Relaxed structures from a DFT study of interstitial H in amorphous In-Ga-Zn oxide (In:Ga:Zn = 1:2:1)

They can include metastable forms and reference structures, such as a clean host or a free molecule. Learned potentials proposed many of the starting structures, and made any amorphous part.

A periodic cell (Ga36HIn18O99Zn18, charge +1), relaxed in HSE06:
172
Lattice="13.0268 0 0 0 13.0268 0 0 0 13.0268" pbc="T T T"
O 8.513 12.975 0.124
O 12.849 3.824 0.184
Ga 1.416 2.86 0.388
Ga 10.371 8.132 0.367
O 4.961 8.892 0.418
O 7.021 2.607 0.642
O 8.095 5.489 0.588
O 12.381 8.517 0.635
O 10.239 10.012 0.574
Ga 12.023 10.388 0.628
Ga 8.612 1.625 0.733
O 0.38 11.641 0.912
Ga 11.295 3.181 1.006
Zn 8.802 11.29 1.042
Ga 1.444 5.93 1.165
Ga 0.062 0.476 1.264
O 1.711 1.358 1.404
O 2.262 4.291 1.404
O 2.913 7.079 1.449
O 4.276 2.386 1.537
O 7.363 9.943 1.603
O 11.729 1.643 1.878
Ga 9.148 5.65 2.045
O 9.673 7.476 2.034
O 10.627 4.55 2.144
Zn 5.642 8.942 2.238
In 3.405 0.52 2.478
Ga 3.736 3.97 2.452
O 5.486 4.567 2.46
O 0.23 6.226 2.458
O 8.49 1.726 2.589
In 6.371 2.325 2.643
O 6.92 7.555 2.748
Zn 12.648 8.146 2.662
Ga 8.361 8.696 2.666
O 12.02 10.148 2.666
O 2.963 11.542 2.696
O 9.672 12.007 2.729
O 5.528 0.356 2.9
In 0.922 11.056 2.989
Ga 2.732 7.861 3.107
O 1.32 8.986 3.219
Ga 6.447 5.888 3.303
O 0.293 0.042 3.402
O 4.216 8.814 3.447
O 8.167 5.204 3.645
Ga 10.584 10.702 3.625
Ga 9.168 0.443 3.704
In 11.854 5.26 3.681
Zn 12.054 1.543 3.757
O 9.19 9.534 4.091
O 3.145 3.908 4.235
O 12.472 3.384 4.323
O 3.143 0.945 4.463
O 12.013 7.222 4.504
In 3.455 10.4 4.489
Ga 5.994 12.6 4.481
O 2.393 6.808 4.588
O 6.074 2.654 4.693
O 7.739 0.145 4.847
O 10.622 0.753 4.796
O 5.525 6.277 4.802
O 5.47 10.898 4.797
Zn 1.298 3.762 5
Zn 3.772 5.534 5.107
O 1.604 11.129 5.116
In 1.395 0.216 5.303
Zn 4.252 2.288 5.265
Ga 0.715 7.13 5.324
Ga 8.598 4.621 5.408
O 11.205 10.956 5.367
O 10.416 5.06 5.493
O 8.602 2.843 5.794
Ga 7.142 1.652 5.878
O 0.464 5.384 5.967
O 5.538 0.397 6.146
O 1.072 2.154 6.07
Zn 11.619 3.466 6.107
Zn 10.878 6.932 6.105
In 9.524 10.133 6.298
O 3.727 9.239 6.403
Ga 11.174 12.953 6.374
Ga 6.074 6.419 6.53
O 0.62 8.489 6.493
In 5.86 9.856 6.552
In 0.17 10.493 6.64
O 12.943 12.593 6.742
O 7.557 5.38 6.795
O 9.587 8.187 6.853
O 7.654 10.813 6.966
O 4.346 5.717 7.061
O 11.209 1.719 7.228
O 4.045 2.508 7.202
Zn 3.278 7.4 7.334
O 2.671 0.211 7.425
H 2.763 4.681 7.423
O 6.243 8.018 7.376
O 9.946 12.049 7.438
Ga 2.257 2.165 7.462
Zn 9.34 2.29 7.529
Ga 4.499 0.008 7.582
O 7.722 1.105 7.662
O 2.058 4.09 7.718
Ga 0.571 5.212 7.911
Ga 8.204 12.34 7.894
O 12.199 3.982 7.965
O 11.493 6.758 8.099
Ga 3.307 9.94 8.12
O 4.836 11.104 8.076
O 1.617 6.729 8.191
O 11.943 9.761 8.21
Zn 4.591 4.035 8.309
O 1.691 10.671 8.302
Zn 0.042 8.138 8.438
Ga 12.348 2.227 8.644
Ga 10.009 7.876 8.612
O 9.3 3.712 8.777
Zn 10.739 5.09 8.874
O 1.16 1.917 9.027
O 6.253 3.412 8.987
In 7.609 4.983 9.014
O 3.727 8.393 9.036
In 1.496 12.609 9.062
O 4.885 0.444 9.312
Zn 5.641 7.953 9.335
O 9.038 6.547 9.483
O 7.6 12.194 9.623
In 6.588 1.556 9.732
O 9.82 9.332 9.749
Zn 6.043 11.029 9.723
O 12.664 12.477 9.777
O 3.537 4.705 9.89
O 6.066 6.164 9.893
In 11.498 10.723 9.964
O 0.717 4.934 10.072
O 11.398 1.955 10.168
In 2.107 6.615 10.242
Zn 1.996 3.462 10.268
O 0.376 7.832 10.379
O 6.644 9.233 10.414
O 8.288 1.388 10.838
In 9.655 2.951 10.82
O 10.783 4.729 10.793
Ga 8.448 9.267 10.938
Ga 4.789 5.475 10.993
O 10.428 12.253 11.04
O 2.461 12.404 10.952
Ga 4.213 12.939 11.042
Ga 11.859 0.437 11.122
O 7.998 4.376 11.204
Ga 8.618 12.575 11.298
O 5.162 11.441 11.429
In 9.209 6.067 11.621
O 3.706 6.889 11.573
O 5.091 1.372 11.701
In 12.471 5.378 11.735
O 12.657 10.273 11.746
O 8.111 10.806 11.924
O 2.605 2.863 12.023
Ga 0.429 8.456 12.099
Zn 1.459 11.181 12.116
O 8.808 8.027 12.22
O 5.27 4.332 12.367
O 12.847 0.94 12.511
O 1.027 6.509 12.508
O 2.07 9.277 12.489
In 6.262 10.13 12.567
Ga 4.359 2.699 12.669
O 10.952 6.533 12.659
Ga 7.083 4.206 12.816
Ga 3.41 8.106 12.947
O 9.885 2.71 12.959

A periodic cell (Ga36HIn18O99Zn18, charge -1), relaxed in r2SCAN:
172
Lattice="13.0268 0 0 0 13.0268 0 0 0 13.0268" pbc="T T T"
O 12.813 3.872 0.125
Ga 3.39 8.087 0.076
O 8.545 12.984 0.065
Ga 1.269 2.695 0.18
O 3.258 12.598 0.197
Ga 10.431 8.085 0.345
O 7.002 2.534 0.467
O 8.11 5.416 0.462
O 4.763 9.185 0.52
Ga 8.644 1.644 0.626
Zn 2.339 10.976 0.656
O 12.367 8.471 0.803
O 10.136 9.91 0.776
Ga 11.925 10.345 0.758
Ga 11.294 3.173 0.949
Zn 8.763 11.295 0.999
Ga 1.398 5.902 1.12
O 0.227 11.629 1.1
O 2.259 4.281 1.153
Ga 0.046 0.476 1.376
O 4.277 2.391 1.362
O 7.275 9.962 1.494
O 1.575 1.532 1.577
O 2.913 6.992 1.554
O 11.619 1.613 1.856
O 9.666 7.36 1.949
Ga 9.115 5.581 1.961
O 10.607 4.511 2.099
In 3.395 0.42 2.17
Ga 3.709 4.005 2.218
O 5.476 4.565 2.303
Zn 5.615 9.022 2.265
O 6.852 7.504 2.447
Ga 8.334 8.636 2.447
O 8.499 1.788 2.47
In 6.332 2.287 2.47
O 0.289 6.191 2.517
O 2.736 11.385 2.614
O 5.537 0.277 2.692
O 9.643 11.987 2.672
Zn 12.613 8.131 2.764
O 11.881 10.077 2.865
Ga 6.41 5.894 3.162
Ga 2.678 7.81 3.194
In 0.678 11.029 3.256
O 1.28 8.957 3.364
O 0.212 0.08 3.475
O 4.193 8.76 3.456
Ga 9.203 0.484 3.562
O 8.134 5.213 3.555
In 11.792 5.299 3.637
Zn 12.027 1.634 3.745
Ga 10.321 10.611 3.714
O 9.013 9.375 3.936
O 3.139 3.984 4.044
O 3.182 0.875 4.235
O 12.482 3.448 4.265
Ga 6.045 12.545 4.269
O 6.044 2.671 4.51
In 3.452 10.357 4.502
O 12.043 7.205 4.569
O 7.758 0.166 4.662
O 10.562 0.878 4.732
O 5.551 6.298 4.697
O 5.512 10.853 4.691
Zn 1.326 3.846 4.847
O 2.426 6.856 4.77
Zn 4.166 2.385 4.9
Zn 3.817 5.502 5.081
O 1.669 11.189 5.196
In 1.446 0.309 5.267
Ga 8.591 4.658 5.32
O 10.956 11.124 5.388
O 10.413 5.113 5.462
Ga 0.71 7.131 5.475
O 8.569 2.879 5.649
Ga 7.139 1.656 5.699
O 5.648 0.345 5.918
O 1.108 2.275 5.966
O 0.553 5.319 6.011
Zn 11.749 3.557 6.104
Zn 10.805 7.011 6.081
Ga 11.141 12.984 6.248
Ga 6.122 6.505 6.428
O 3.721 9.251 6.395
O 0.488 8.587 6.543
In 6.039 9.971 6.538
O 12.918 12.676 6.623
O 7.585 5.433 6.717
O 4.029 2.485 6.891
O 9.554 8.245 6.866
In 0.412 10.659 6.879
O 4.43 5.804 6.972
In 9.915 10.267 6.965
O 7.847 10.901 6.996
O 11.229 1.807 7.111
Ga 4.434 0.66 7.165
Zn 3.267 7.421 7.171
O 6.309 8.073 7.33
O 2.657 0.274 7.365
Zn 9.349 2.33 7.368
O 7.705 1.21 7.539
Ga 2.154 2.186 7.461
O 10.044 12.33 7.645
Ga 0.83 5.087 7.939
Ga 8.208 12.49 7.886
O 12.312 3.978 7.98
O 2.266 3.924 8.071
O 1.625 6.761 8.067
O 11.437 6.815 8.131
Zn 4.301 4.221 8.186
Ga 3.433 9.918 8.158
O 11.862 9.962 8.165
O 5.018 10.853 8.166
Zn 13.01 8.108 8.431
O 1.861 10.76 8.449
Ga 12.358 2.154 8.572
Ga 9.885 7.797 8.622
O 9.295 3.734 8.662
O 5.188 0.482 8.842
Zn 10.81 5.051 8.78
O 6.013 3.52 8.896
In 7.533 4.966 8.93
O 1.091 1.762 9.012
O 3.719 8.276 9.023
Zn 5.686 8.015 9.275
H 4.439 0.285 9.433
O 8.941 6.509 9.472
In 1.933 12.66 9.522
O 9.753 9.375 9.623
O 7.717 12.177 9.625
Zn 6.109 11.109 9.71
In 6.513 1.768 9.838
O 3.549 5.013 9.949
O 0.77 5.095 10.038
O 6.173 6.277 9.962
O 12.975 12.359 10.031
O 11.448 1.899 10.131
In 2.26 6.837 10.134
In 11.573 10.748 10.077
Zn 2.074 3.625 10.152
O 0.563 8.086 10.331
O 6.634 9.245 10.473
In 9.698 2.93 10.701
O 10.8 4.722 10.704
O 8.28 1.417 10.79
Ga 8.456 9.28 10.924
Ga 4.852 5.646 11.032
O 7.974 4.301 11.079
O 10.537 12.343 11.082
Ga 12.046 0.465 11.153
Ga 8.682 12.584 11.243
O 4.979 1.417 11.412
O 5.203 11.541 11.368
Ga 3.894 12.825 11.53
In 9.206 6.027 11.565
In 12.509 5.406 11.655
O 3.785 7.041 11.671
O 2.531 2.794 11.856
O 12.262 10.015 11.883
O 8.176 10.817 11.918
O 8.873 8.014 12.166
Ga 0.404 8.537 12.153
O 5.253 4.337 12.288
Ga 4.291 2.712 12.506
O 1.002 6.624 12.502
In 6.23 10.177 12.536
O 12.992 1.105 12.574
O 10.989 6.515 12.573
Ga 7.065 4.154 12.695
O 2.012 9.293 12.82
O 9.907 2.735 12.856

A periodic cell (Ga36HIn18O99Zn18, charge -1), relaxed in HSE06:
172
Lattice="13.0268 0 0 0 13.0268 0 0 0 13.0268" pbc="T T T"
O 8.549 12.984 0.044
O 12.807 3.869 0.125
Ga 3.382 8.088 0.068
Ga 1.264 2.702 0.188
O 3.256 12.594 0.199
Ga 10.429 8.09 0.332
O 7.002 2.542 0.47
O 8.126 5.407 0.46
O 4.779 9.155 0.488
Ga 8.636 1.637 0.617
Zn 2.31 10.986 0.66
O 12.361 8.47 0.81
O 10.141 9.909 0.766
Ga 11.926 10.336 0.763
Ga 11.289 3.172 0.947
Zn 8.76 11.291 0.986
Ga 1.397 5.907 1.13
O 0.212 11.634 1.101
O 2.254 4.286 1.174
Ga 0.043 0.48 1.367
O 4.276 2.397 1.369
O 7.27 9.951 1.474
O 1.577 1.522 1.561
O 2.9 7.01 1.554
O 11.632 1.623 1.856
O 9.658 7.359 1.925
Ga 9.117 5.584 1.963
O 10.614 4.522 2.097
In 3.383 0.409 2.17
Ga 3.709 4.005 2.231
Zn 5.603 8.994 2.239
O 5.465 4.581 2.296
O 6.849 7.496 2.44
Ga 8.325 8.63 2.424
O 8.483 1.761 2.457
In 6.325 2.255 2.457
O 0.277 6.187 2.515
O 2.719 11.39 2.62
O 5.517 0.265 2.687
O 9.624 11.974 2.669
Zn 12.614 8.134 2.772
O 11.881 10.089 2.867
Ga 6.41 5.89 3.158
Ga 2.664 7.832 3.188
In 0.672 11.038 3.261
O 4.175 8.787 3.442
O 1.272 8.975 3.353
O 0.221 0.083 3.478
Ga 9.191 0.467 3.557
O 8.137 5.224 3.556
In 11.799 5.292 3.636
Zn 12.022 1.633 3.746
Ga 10.308 10.6 3.703
O 9.012 9.356 3.908
O 3.147 3.988 4.052
O 3.173 0.875 4.224
O 12.481 3.454 4.276
Ga 6.02 12.555 4.275
O 6.044 2.654 4.478
In 3.448 10.358 4.514
O 7.737 0.164 4.643
O 12.06 7.181 4.583
O 10.552 0.866 4.719
O 5.562 6.302 4.694
O 5.487 10.874 4.728
O 2.415 6.866 4.752
Zn 4.168 2.376 4.903
Zn 1.331 3.833 4.853
Zn 3.817 5.529 5.065
O 1.671 11.184 5.196
In 1.454 0.299 5.262
Ga 8.59 4.67 5.32
O 10.92 11.119 5.377
O 10.409 5.119 5.458
Ga 0.718 7.12 5.496
O 8.556 2.896 5.647
Ga 7.147 1.657 5.678
O 5.631 0.38 5.907
O 1.126 2.258 5.96
O 0.585 5.309 6.032
Zn 11.747 3.568 6.112
Zn 10.808 7.011 6.087
Ga 11.138 12.972 6.23
Ga 6.124 6.508 6.423
O 3.714 9.26 6.404
In 6.05 9.984 6.548
O 0.49 8.583 6.555
O 12.913 12.649 6.587
O 7.583 5.439 6.721
O 4.02 2.499 6.896
O 9.574 8.258 6.881
In 0.431 10.653 6.893
O 4.433 5.808 6.962
In 9.924 10.272 6.97
O 7.856 10.899 6.993
O 11.223 1.81 7.097
Ga 4.45 0.688 7.182
Zn 3.283 7.427 7.194
O 6.297 8.082 7.312
O 2.682 0.276 7.37
Zn 9.337 2.332 7.364
O 7.718 1.192 7.497
Ga 2.141 2.164 7.47
O 10.049 12.326 7.63
Ga 8.218 12.49 7.879
O 12.316 3.975 7.99
Ga 0.844 5.072 7.956
O 2.256 3.884 8.126
O 1.635 6.748 8.074
O 11.436 6.814 8.144
Zn 4.302 4.223 8.175
Ga 3.447 9.929 8.16
O 11.872 9.977 8.177
O 5.037 10.849 8.174
Zn 13.01 8.099 8.441
O 1.879 10.775 8.445
Ga 12.339 2.145 8.563
Ga 9.891 7.796 8.631
O 9.293 3.729 8.672
Zn 10.815 5.046 8.803
O 5.203 0.505 8.856
O 6.022 3.526 8.911
In 7.542 4.963 8.937
O 1.052 1.702 8.976
O 3.726 8.289 9.027
Zn 5.699 8.019 9.27
H 4.453 0.301 9.436
O 8.957 6.493 9.471
In 1.931 12.661 9.528
O 9.766 9.36 9.641
O 7.743 12.162 9.615
Zn 6.124 11.116 9.723
In 6.485 1.8 9.889
O 3.563 5.042 9.935
O 6.182 6.278 9.957
O 11.428 1.881 10.12
O 0.772 5.111 10.054
In 2.267 6.852 10.128
In 11.587 10.742 10.09
O 12.994 12.334 10.073
Zn 2.1 3.671 10.184
O 0.589 8.094 10.337
O 6.642 9.247 10.476
In 9.694 2.924 10.704
O 10.803 4.702 10.724
O 8.269 1.419 10.773
Ga 8.461 9.28 10.929
Ga 4.859 5.658 11.027
Ga 12.046 0.462 11.147
O 7.982 4.306 11.088
O 10.541 12.337 11.067
Ga 8.69 12.579 11.228
O 4.964 1.428 11.427
O 5.218 11.55 11.382
Ga 3.897 12.819 11.538
In 9.212 6.027 11.561
In 12.51 5.402 11.664
O 3.77 7.031 11.671
O 2.531 2.817 11.873
O 12.255 9.994 11.888
O 8.17 10.815 11.913
O 8.865 8.005 12.161
Ga 0.405 8.53 12.16
O 5.26 4.339 12.273
Ga 4.287 2.725 12.523
O 0.986 6.621 12.518
O 10.999 6.552 12.518
In 6.233 10.172 12.528
O 12.976 1.112 12.573
Ga 7.068 4.161 12.699
O 2.01 9.294 12.821
O 9.904 2.724 12.859

A periodic cell (Ga36HIn18O99Zn18, charge -1), relaxed in r2SCAN:
172
Lattice="13.0268 0 0 0 13.0268 0 0 0 13.0268" pbc="T T T"
O 8.469 12.999 0.033
Ga 1.186 2.567 0.131
O 12.808 3.826 0.144
Ga 3.413 8.054 0.081
O 3.219 12.567 0.228
Ga 10.415 8.061 0.381
O 6.976 2.501 0.474
O 8.086 5.408 0.507
O 4.792 9.152 0.522
Ga 8.634 1.629 0.66
Ga 11.956 10.32 0.691
Zn 2.322 10.945 0.667
O 12.362 8.426 0.751
O 10.158 9.909 0.819
Zn 8.734 11.275 0.929
Ga 11.278 3.161 0.978
Ga 1.453 5.831 1.12
O 0.235 11.608 1.103
O 2.35 4.237 1.153
Ga 0.031 0.434 1.427
O 4.268 2.381 1.473
O 1.553 1.503 1.59
O 2.947 6.955 1.55
O 7.309 9.944 1.556
O 11.607 1.592 1.875
Ga 9.12 5.59 1.984
O 9.655 7.387 2.022
O 10.597 4.491 2.133
In 3.376 0.386 2.197
Zn 5.63 9.037 2.274
Ga 3.7 3.981 2.351
O 5.474 4.553 2.364
O 8.474 1.787 2.498
In 6.311 2.285 2.513
O 0.307 6.124 2.493
Ga 8.336 8.659 2.542
O 6.868 7.527 2.585
O 2.726 11.344 2.631
O 9.652 12.045 2.583
O 5.516 0.271 2.742
Zn 12.67 8.055 2.709
O 11.945 10.001 2.783
Ga 6.416 5.882 3.214
Ga 2.719 7.757 3.192
In 0.689 10.982 3.267
O 1.31 8.9 3.354
O 0.189 0.03 3.495
O 4.214 8.732 3.472
Ga 10.426 10.674 3.513
Ga 9.168 0.472 3.581
O 8.145 5.201 3.583
In 11.825 5.242 3.651
Zn 12.01 1.588 3.771
O 9.078 9.496 4.018
O 3.152 3.901 4.154
O 3.157 0.812 4.268
O 12.502 3.388 4.292
Ga 5.971 12.551 4.346
O 12.06 7.158 4.55
In 3.405 10.308 4.501
O 6.027 2.645 4.555
O 7.725 0.131 4.682
O 5.542 6.264 4.745
O 2.435 6.765 4.727
O 5.432 10.857 4.713
O 10.532 0.842 4.757
Zn 1.339 3.779 4.92
Zn 4.187 2.236 5.041
Zn 3.823 5.447 5.146
O 1.635 11.127 5.218
O 11.046 11.089 5.223
In 1.443 0.24 5.32
Ga 8.603 4.646 5.339
Ga 0.736 7.087 5.439
O 10.436 5.045 5.476
Ga 7.129 1.627 5.718
O 8.544 2.863 5.685
O 5.596 0.379 5.998
O 1.11 2.202 6.026
O 0.547 5.287 6.024
Zn 11.767 3.502 6.124
Zn 10.88 6.92 6.116
In 9.525 10.134 6.247
Ga 11.147 12.883 6.231
O 3.696 9.207 6.428
Ga 6.119 6.492 6.468
O 0.595 8.52 6.524
In 5.859 9.919 6.561
O 12.91 12.599 6.647
O 7.622 5.465 6.719
O 9.583 8.19 6.815
O 7.674 10.889 6.825
In 0.357 10.571 6.908
O 4.063 2.387 7.03
O 4.433 5.787 7.022
O 11.248 1.709 7.15
Zn 3.256 7.379 7.247
Zn 9.416 2.326 7.345
Ga 4.488 0.532 7.438
O 6.302 8.062 7.369
O 2.661 0.217 7.454
O 7.815 1.104 7.526
Ga 2.192 2.134 7.504
O 10.018 12.037 7.451
Ga 8.267 12.326 7.85
O 2.263 3.912 8.034
O 12.286 3.941 7.992
Ga 0.812 5.05 7.951
O 1.629 6.707 8.133
O 11.459 6.789 8.102
Zn 4.307 4.175 8.2
Ga 3.373 9.887 8.204
O 4.908 10.912 8.156
O 11.992 9.762 8.268
Zn 0.04 8.066 8.453
O 1.813 10.722 8.487
Ga 12.366 2.126 8.607
Ga 9.98 7.903 8.597
O 9.284 3.7 8.675
O 6.101 3.575 8.784
Zn 10.79 5.065 8.795
In 7.583 5.04 8.924
O 5.234 0.442 9.081
O 1.11 1.785 9.075
O 3.711 8.261 9.061
Zn 5.68 8.044 9.33
In 6.755 1.745 9.38
O 9.023 6.553 9.443
In 1.919 12.625 9.528
O 7.787 12.05 9.583
O 9.786 9.37 9.701
Zn 5.901 11.555 9.662
O 3.56 4.913 9.989
O 6.183 6.277 9.972
In 11.561 10.718 10.033
O 12.926 12.38 9.967
Zn 2.038 3.54 10.126
O 0.75 5.018 10.066
O 11.441 1.897 10.166
In 2.239 6.729 10.199
O 0.556 7.977 10.381
O 6.622 9.214 10.537
O 8.262 1.395 10.72
In 9.687 2.927 10.727
O 10.793 4.722 10.714
Ga 8.439 9.274 10.928
Ga 4.87 5.618 11.028
O 7.982 4.322 11.1
O 10.525 12.313 11.091
Ga 12.025 0.433 11.151
Ga 8.673 12.565 11.217
O 5.204 11.629 11.441
Ga 3.759 12.784 11.508
In 9.205 6.041 11.564
In 12.494 5.391 11.695
O 3.796 7.003 11.674
O 4.944 1.396 11.761
O 2.501 2.737 11.865
O 12.325 10.035 11.858
O 8.167 10.809 11.949
Ga 0.425 8.513 12.15
O 8.896 8.015 12.19
H 5.735 1.124 12.255
O 5.247 4.345 12.334
O 1.03 6.555 12.517
In 6.2 10.143 12.464
O 12.977 1.054 12.588
Ga 4.161 2.848 12.671
Ga 7.07 4.136 12.711
O 10.944 6.426 12.688
O 2.028 9.253 12.838
O 9.889 2.717 12.881

A periodic cell (Ga36HIn18O99Zn18, charge -1), relaxed in HSE06:
172
Lattice="13.0268 0 0 0 13.0268 0 0 0 13.0268" pbc="T T T"
O 8.512 12.985 0.002
O 12.795 3.756 0.119
Ga 3.428 8.094 0.054
O 3.202 12.564 0.25
Ga 10.418 8.041 0.377
O 6.968 2.482 0.463
O 8.101 5.37 0.516
O 4.803 9.188 0.488
Ga 8.618 1.611 0.638
Ga 11.962 10.291 0.712
Zn 2.29 10.957 0.683
O 12.369 8.399 0.753
O 10.168 9.887 0.824
Zn 8.739 11.26 0.912
Ga 11.261 3.144 0.984
O 2.643 4.326 1.045
Ga 1.567 5.814 1.089
O 0.225 11.586 1.127
Ga 0.005 0.394 1.489
O 1.514 1.49 1.508
O 2.97 7.026 1.535
O 7.32 9.935 1.542
O 4.266 2.377 1.552
O 11.605 1.585 1.887
Ga 9.131 5.581 1.988
O 9.649 7.377 2.007
O 10.618 4.493 2.131
In 3.361 0.393 2.196
Zn 5.632 9.03 2.239
Ga 3.784 3.996 2.423
O 5.548 4.546 2.391
O 8.459 1.745 2.476
In 6.308 2.231 2.497
O 0.392 6.048 2.457
Ga 8.333 8.65 2.522
O 6.867 7.526 2.575
O 9.645 12.023 2.579
Zn 12.715 8.014 2.683
O 2.703 11.354 2.654
O 5.499 0.24 2.753
O 11.954 9.986 2.788
Ga 6.453 5.887 3.234
Ga 2.738 7.789 3.184
In 0.685 10.964 3.293
O 1.309 8.896 3.353
O 0.184 0.022 3.498
O 4.219 8.777 3.462
Ga 10.421 10.647 3.492
Ga 9.159 0.445 3.571
O 8.183 5.231 3.605
In 11.88 5.223 3.616
Zn 11.998 1.595 3.784
O 9.076 9.475 4.001
O 3.171 3.929 4.181
O 3.125 0.83 4.254
O 12.517 3.39 4.302
Ga 5.962 12.559 4.365
O 6.027 2.614 4.527
O 12.103 7.118 4.511
In 3.414 10.328 4.513
O 7.717 0.132 4.679
O 10.518 0.83 4.746
O 2.454 6.787 4.707
O 5.574 6.275 4.758
O 5.415 10.881 4.761
Zn 1.353 3.774 4.943
Zn 4.19 2.225 5.046
Zn 3.84 5.489 5.158
O 1.642 11.122 5.227
O 11.003 11.082 5.201
In 1.446 0.231 5.326
Ga 8.625 4.665 5.355
Ga 0.766 7.092 5.431
O 10.457 5.048 5.472
Ga 7.137 1.636 5.704
O 8.533 2.885 5.698
O 5.588 0.407 6.008
O 1.121 2.187 6.026
O 0.587 5.299 6.033
Zn 11.755 3.525 6.124
Zn 10.912 6.921 6.099
In 9.495 10.122 6.21
Ga 11.136 12.857 6.207
O 3.7 9.225 6.444
Ga 6.139 6.502 6.48
O 0.573 8.517 6.512
In 5.851 9.929 6.584
O 12.898 12.568 6.607
O 7.642 5.483 6.733
O 9.615 8.198 6.803
O 7.671 10.884 6.81
In 0.383 10.567 6.938
O 4.045 2.405 7.031
O 4.451 5.802 7.031
O 11.248 1.716 7.13
Zn 9.414 2.322 7.348
Zn 3.285 7.392 7.293
O 6.303 8.077 7.37
O 10.008 12.026 7.425
O 2.669 0.229 7.471
Ga 4.486 0.569 7.45
O 7.821 1.094 7.511
Ga 2.179 2.13 7.514
Ga 8.27 12.315 7.836
O 12.287 3.95 7.989
Ga 0.816 5.058 7.955
O 2.253 3.904 8.057
O 1.639 6.713 8.148
O 11.455 6.783 8.099
Zn 4.309 4.186 8.209
Ga 3.388 9.906 8.217
O 4.916 10.932 8.168
O 12.026 9.756 8.285
Zn 0.039 8.049 8.455
O 1.835 10.745 8.494
Ga 12.349 2.134 8.589
Ga 9.974 7.885 8.586
O 9.278 3.687 8.693
O 6.121 3.582 8.762
Zn 10.793 5.061 8.82
In 7.59 5.039 8.938
O 5.236 0.508 9.091
O 1.077 1.774 9.06
O 3.722 8.287 9.073
In 6.791 1.768 9.344
Zn 5.686 8.044 9.342
O 9.04 6.527 9.449
O 7.769 12.056 9.562
In 1.924 12.632 9.557
O 9.785 9.337 9.703
Zn 5.867 11.645 9.664
O 3.553 4.926 10.003
O 6.173 6.264 9.964
In 11.572 10.667 10.045
O 12.932 12.336 9.96
O 11.418 1.878 10.142
Zn 2.018 3.562 10.111
O 0.725 5.038 10.066
In 2.223 6.722 10.216
O 0.572 7.985 10.393
O 6.627 9.185 10.572
O 8.265 1.391 10.696
In 9.679 2.922 10.736
O 10.797 4.7 10.735
Ga 8.442 9.252 10.936
Ga 4.866 5.631 11.039
O 10.496 12.266 11.015
Ga 11.97 0.381 11.082
O 7.972 4.32 11.117
Ga 8.659 12.55 11.19
O 5.222 11.712 11.459
In 9.212 6.015 11.577
Ga 3.772 12.872 11.558
In 12.497 5.362 11.723
O 3.787 7.022 11.661
O 2.388 2.746 11.843
O 4.788 1.529 11.871
O 12.315 10.013 11.876
O 8.163 10.798 11.935
O 8.92 7.989 12.178
Ga 0.434 8.506 12.155
H 5.619 1.342 12.33
O 5.221 4.38 12.363
In 6.192 10.184 12.431
O 1.04 6.525 12.513
O 12.869 0.94 12.571
Ga 7.038 4.13 12.723
O 10.952 6.409 12.684
Ga 3.965 3.017 12.794
O 2.024 9.265 12.83
O 9.883 2.701 12.884
Ga 1.021 2.365 12.989
